Relaxed surfaces of Ba8HfTi7O24 (I4mm)

Miller indices refer to the conventional cell with roughly a = 8.1 Å, c = 16.8 Å. A slab's termination, or an adsorbate's site, needn't be the most stable one. Unless it was free, the lattice is the bulk crystal's, which may come from another functional.

A (100) slab (24 Ba, 3 Hf, 72 O and 21 Ti atoms), relaxed in r2SCAN+rVV10 with the first 56 atoms held:
120
Lattice="7.9917 0 0 0 16.2468 0 0 0 27.9158" pbc="T T F"
O 3.996 1.941 11.896
Ba 1.984 4.072 11.946
Ba 6.008 4.072 11.946
Ba 1.967 16.219 11.929
Ba 6.025 16.219 11.929
O 0 1.968 11.952
O 0 6.017 11.953
O 3.996 6.03 11.952
Ba 2.029 8.095 11.991
Ba 5.962 8.095 11.991
O 0 10.065 12.024
O 3.996 10.092 11.968
Ba 2.012 12.196 11.974
Ba 5.98 12.196 11.974
O 3.996 14.14 11.967
O 0 14.153 11.968
O 1.934 1.941 13.958
O 6.058 1.941 13.958
Hf 3.996 2.019 13.958
Ti 0 2.109 13.958
O 0 3.949 13.958
O 3.996 4.054 13.958
O 1.99 6.03 13.958
O 6.001 6.03 13.958
Ti 3.996 6.098 13.958
Ti 0 6.157 13.958
O 0 7.984 13.958
O 3.996 8.001 13.958
O 2.006 10.092 13.958
O 5.986 10.092 13.958
Ti 0 10.232 13.958
Ti 3.996 10.205 13.958
O 0 12.072 13.958
O 3.996 12.076 13.958
O 2.005 14.14 13.958
O 5.987 14.14 13.958
Ti 3.996 14.243 13.958
Ti 0 14.28 13.958
O 0 16.107 13.958
O 3.996 16.111 13.958
Ba 2.029 8.095 15.925
Ba 5.962 8.095 15.925
O 0 10.065 15.892
O 3.996 10.092 15.948
Ba 2.012 12.196 15.942
Ba 5.98 12.196 15.942
O 3.996 14.14 15.949
O 0 14.153 15.948
O 3.996 1.941 16.02
O 0 1.968 15.964
Ba 1.984 4.072 15.97
Ba 6.008 4.072 15.97
O 0 6.017 15.963
O 3.996 6.03 15.963
Ba 1.967 16.219 15.987
Ba 6.025 16.219 15.987
O 0 10.497 7.868
Ba 1.919 12.202 8.049
Ba 6.072 12.202 8.049
O 3.996 14.13 7.998
O 0 14.152 8.02
O 0 1.745 8.058
Ba 1.871 16.184 8.097
Ba 6.121 16.184 8.097
Hf 0 9.969 9.725
O 2.094 1.927 9.844
O 5.898 1.927 9.844
Ti 0 2.208 9.761
O 2.111 10.062 9.847
O 5.881 10.062 9.847
O 3.996 11.936 9.781
Ti 3.996 14.297 9.83
O 3.996 16.18 9.78
O 0 4.052 9.935
O 0 7.904 9.938
O 2.026 14.142 9.944
O 5.966 14.142 9.944
O 3.996 3.99 10.009
O 2.019 6.009 10.014
O 5.973 6.009 10.014
O 3.996 7.988 10.025
O 0 12.167 10.009
Ti 0 14.161 9.962
O 0 16.077 9.974
Ti 3.996 2.196 10.084
Ti 0 6.062 10.104
Ti 3.996 6.153 10.111
Ti 3.996 10.085 10.135
Ti 3.996 2.196 17.832
Ti 0 6.062 17.812
Ti 3.996 6.153 17.805
Ti 3.996 10.085 17.78
O 3.996 3.99 17.906
O 2.019 6.009 17.902
O 5.973 6.009 17.902
O 3.996 7.988 17.891
O 0 12.167 17.906
O 0 16.077 17.942
O 0 4.052 17.98
O 0 7.904 17.978
O 2.026 14.142 17.972
O 5.966 14.142 17.972
Ti 0 14.161 17.954
O 2.094 1.927 18.072
O 5.898 1.927 18.072
O 2.111 10.062 18.069
O 5.881 10.062 18.069
O 3.996 11.936 18.135
Ti 3.996 14.297 18.085
O 3.996 16.18 18.136
Ti 0 2.208 18.155
Hf 0 9.969 18.191
Ba 1.871 16.184 19.819
Ba 6.121 16.184 19.819
O 0 1.745 19.858
Ba 1.919 12.202 19.867
Ba 6.072 12.202 19.867
O 3.996 14.13 19.917
O 0 14.152 19.896
O 0 10.497 20.048

A (101) slab (16 Ba, 2 Hf, 48 O and 14 Ti atoms), relaxed in r2SCAN+rVV10 with the first 40 atoms held:
80
Lattice="7.9917 0 0 -3.9959 9.053 0 0 0 31.005" pbc="T T F"
O 0 7.168 12.343
O 3.996 7.164 12.341
Ba 1.984 2.778 12.394
Ba 6.008 2.778 12.394
Hf 3.996 0.048 13.294
Ti 0 0.128 13.333
O 0 4.52 13.259
O 3.996 4.532 13.264
O -2.062 9.031 13.259
O 2.062 9.031 13.259
O 0 1.779 14.145
O 3.996 1.874 14.192
Ba -2.029 6.368 14.211
Ba 2.029 6.368 14.211
O 1.99 3.647 15.064
O 6.001 3.647 15.064
Ti 3.996 3.708 15.094
Ti 0 3.761 15.12
O 0 8.121 15.109
O 3.996 8.17 15.071
O 0 5.4 15.926
O 3.996 5.416 15.934
Ba 1.984 1.002 16.005
Ba 6.008 1.002 16.005
O 0 2.75 16.857
O 3.996 2.762 16.863
O -2.006 7.292 16.857
O 2.006 7.292 16.857
Ti 0 7.418 16.919
Ti 3.996 7.393 16.907
O 0 0.02 17.733
O 3.996 0.016 17.731
Ba -2.029 4.632 17.74
Ba 2.029 4.632 17.74
O 1.991 1.871 18.644
O 6.001 1.871 18.644
O 0 6.414 18.58
O 3.996 6.413 18.642
Ti 0 1.964 18.689
Ti 3.996 1.997 18.705
O 0 2.916 8.127
O 3.996 2.867 8.123
Ba 2.012 4.523 8.774
Ba 5.979 4.523 8.774
O 1.974 1.729 9.714
O 6.017 1.729 9.714
Ti 0 2.091 9.673
Ti 3.996 2.069 9.691
O 0 6.248 9.713
O 3.996 6.253 9.711
Ba -2.036 8.162 10.608
Ba 2.036 8.162 10.608
O 0 3.602 10.666
O 3.996 3.586 10.662
O 3.996 0.763 11.354
O -1.995 5.4 11.44
O 1.995 5.4 11.44
Ti 0 5.53 11.413
Ti 3.996 5.552 11.44
O 0 0.776 11.495
O 3.996 3.604 19.611
Ba -2.004 8.307 19.565
Ba 2.004 8.307 19.565
O 0 3.594 19.668
O 0 0.926 20.355
O 3.996 0.948 20.383
Hf 0 5.647 20.386
Ti 3.996 5.737 20.354
O -2.069 5.347 20.559
O 2.069 5.347 20.559
O 3.996 7.241 21.249
O 0 7.319 21.348
Ba 2.04 2.732 21.543
Ba 5.951 2.732 21.543
O 1.971 0.052 22.118
O 6.02 0.052 22.118
Ti 0 0.243 22.11
Ti 3.996 0.18 22.107
O 3.996 1.731 22.935
O 0 1.822 22.861

A (211) slab (24 Ba, 3 Hf, 72 O and 21 Ti atoms), relaxed in r2SCAN+rVV10 with the first 45 atoms held:
120
Lattice="9.8956 0 0 0.2145 15.0204 0 0 0 27.191" pbc="T T F"
O 8.167 1.012 11.807
Ba 3.343 1.099 11.821
O 3.341 8.532 11.811
Ba 8.387 8.617 11.845
O 2.641 13.361 12.198
Ti 0.117 2.202 12.29
O 2.533 5.876 12.263
O 7.429 5.886 12.31
Ti 5.15 9.698 12.284
O 7.577 13.38 12.26
O 1.628 3.175 12.685
Ba 6.645 3.204 12.744
Ba 1.83 10.697 12.69
O 6.687 10.688 12.686
O 5.76 0.519 13.126
O 0.761 0.559 13.098
O 0.913 8.034 13.139
O 5.861 8.038 13.129
Ti 3.441 4.344 13.16
Ti 8.465 11.834 13.152
O 4.94 5.31 13.552
Ba 0.116 5.382 13.603
O 9.999 12.823 13.553
Ba 5.182 12.885 13.578
O 4.14 2.676 14.002
O 9.088 2.673 14.012
Ti 6.786 6.5 14.035
O 4.254 10.178 13.998
O 9.185 10.179 13.999
Hf 1.872 13.963 14.016
Ba 3.418 7.535 14.408
O 8.296 7.473 14.43
O 3.328 0.019 14.453
Ba 8.234 0.042 14.462
Ti 5.006 1.101 14.892
O 2.516 4.814 14.881
O 7.481 4.813 14.881
Ti 0.213 8.642 14.905
O 2.641 12.264 14.9
O 7.577 12.321 14.869
O 6.568 2.107 15.301
Ba 1.718 2.193 15.336
O 1.713 9.608 15.297
Ba 6.784 9.695 15.311
O 5.868 6.937 15.688
O 7.63 8.709 7.519
O 0.714 1.232 7.777
Ba 9.933 7.29 8.317
Ti 6.556 8.035 8.611
O 9.055 11.295 8.577
O 9.355 4.868 8.777
O 4.37 4.753 8.895
Ti 1.904 1.016 8.99
Ba 8.384 1.99 9.066
O 3.328 2.197 9.142
Ba 3.268 9.508 9.387
O 7.542 6.959 9.58
O 2.604 14.305 9.57
Ti 4.892 3.307 9.738
O 2.421 7.087 9.698
Ti 0.256 10.894 9.823
O 7.673 14.469 9.759
Ba 1.793 4.349 9.905
O 5.856 9.113 9.896
O 1.942 11.702 9.91
O 6.687 4.066 10.001
Ba 6.875 11.993 9.97
O 0.674 9.127 10.098
O 5.775 1.57 10.444
Hf 8.323 5.18 10.447
O 0.865 1.524 10.462
Ti 3.43 12.96 10.612
O 5.017 13.774 10.831
Ba 9.959 14.035 10.934
Ba 4.976 6.353 11.047
O 9.976 6.488 10.974
O 4.312 11.15 11.15
Ti 6.635 0.114 11.258
O 9.18 3.605 11.321
O 4.145 3.736 11.378
Ti 1.741 7.345 11.431
O 9.189 11.283 11.351
O 0.822 7.079 15.669
Ti 8.341 3.387 15.846
O 1.03 14.44 15.845
O 6.015 14.517 15.781
Ti 3.381 10.666 15.918
O 9.921 4.334 16.129
O 5.125 11.842 16.232
Ba 10.012 11.831 16.292
Ba 5.021 4.39 16.364
O 4.291 9.233 16.516
O 9.146 1.609 16.589
O 9.193 9.221 16.62
O 4.043 1.518 16.674
Ti 6.583 12.872 16.796
Ti 1.661 5.411 16.853
O 3.222 6.513 17.004
Ba 3.526 13.867 17.124
Ti 0.014 0.218 17.328
O 7.466 3.58 17.367
Ba 8.187 6.208 17.438
O 2.5 3.73 17.539
O 2.659 11.261 17.472
O 8.764 14.108 17.541
O 7.592 11.396 17.591
Hf 4.921 7.461 17.757
Ba 6.484 1.216 18.048
O 6.69 8.701 18.068
Ti 8.221 9.707 18.121
O 1.632 0.75 18.203
Ti 3.042 2.096 18.185
O 0.793 6.036 18.213
O 5.822 5.889 18.318
Ba 1.625 8.476 18.312
O 5.829 13.481 18.262
Ba 4.963 10.677 18.938
O 4.01 8.481 19.184
O 4.303 1.989 19.318
O 9.346 9.558 19.399

A (110) slab (16 Ba, 2 Hf, 48 O and 14 Ti atoms), relaxed in r2SCAN+rVV10 with the first 32 atoms held:
80
Lattice="9.8956 0 0 -3.4415 9.2779 0 0 0 27.0918" pbc="T T F"
O 9.795 0.07 12.133
Ti 8.233 1.156 12.133
Ba 1.565 2.299 12.133
O 6.555 2.324 12.133
Hf 4.885 3.486 12.133
Ba -1.701 4.649 12.133
O 3.116 4.716 12.133
Ti 1.582 5.783 12.133
O -0.197 7.021 12.133
Ba 4.843 7.011 12.133
Ti -1.733 8.089 12.133
Ba 1.504 9.256 12.133
O 2.419 0.031 13.54
O 0.693 4.686 13.541
O 2.301 6.998 13.541
O 7.266 6.999 13.54
O 7.367 0.031 13.551
O 3.988 2.333 13.591
O 8.987 2.36 13.551
O 5.653 4.727 13.591
Ba 9.872 0.016 14.914
Ba -0.099 6.952 14.939
O 4.855 0.065 14.958
Ti 3.345 1.115 14.958
Ba 6.57 2.314 14.978
O 1.499 2.399 14.958
Ti -0.001 3.443 14.958
Ba 3.204 4.655 15.003
O 8.082 4.704 14.958
Ti 6.572 5.754 14.958
O 4.726 7.038 14.958
Ti 3.226 8.082 14.958
O 2.474 0.255 8.006
O 0.63 4.505 8.013
O 7.076 6.87 8.006
O 2.45 7.121 8.013
Ba -0.147 6.986 8.107
Ba 3.111 4.72 9.108
Ba -3.377 9.233 9.215
O 4.929 0.11 9.334
O 8.066 4.618 9.334
Ti 3.216 0.942 9.422
Ba 6.565 2.317 9.443
O 1.5 2.381 9.431
Ti 0.08 3.644 9.427
Ti 6.689 5.935 9.422
O 4.744 7.044 9.431
Ti 3.065 7.935 9.427
O 4.055 2.414 10.531
O 5.601 4.637 10.531
O 7.39 0.114 10.647
O 8.918 2.31 10.647
O 2.393 0.012 10.775
O 0.733 4.701 10.782
O 2.302 6.955 10.782
O 7.275 7.03 10.775
O -0.828 2.404 16.283
O 3.953 2.365 16.263
O 5.611 4.749 16.263
O 3.912 9.218 16.283
O 2.511 0.012 16.471
O 0.634 4.729 16.47
O 7.316 6.92 16.471
O 2.24 7.039 16.47
Ti 1.321 5.965 17.611
O 6.574 2.31 17.707
Hf -1.775 8.119 17.7
Ti 5.053 3.369 17.949
Ba 5.101 0.168 17.982
Ba 1.61 2.474 17.956
Ba 8.07 4.437 17.982
Ba 4.694 6.908 17.956
O -3.346 9.211 18.032
Ti 8.277 1.126 18.069
O -0.156 6.993 18.336
O 2.556 5.106 18.453
O 4.008 2.306 18.916
O 5.686 4.718 18.916
O -0.811 2.364 19.03
O 3.956 9.216 19.03
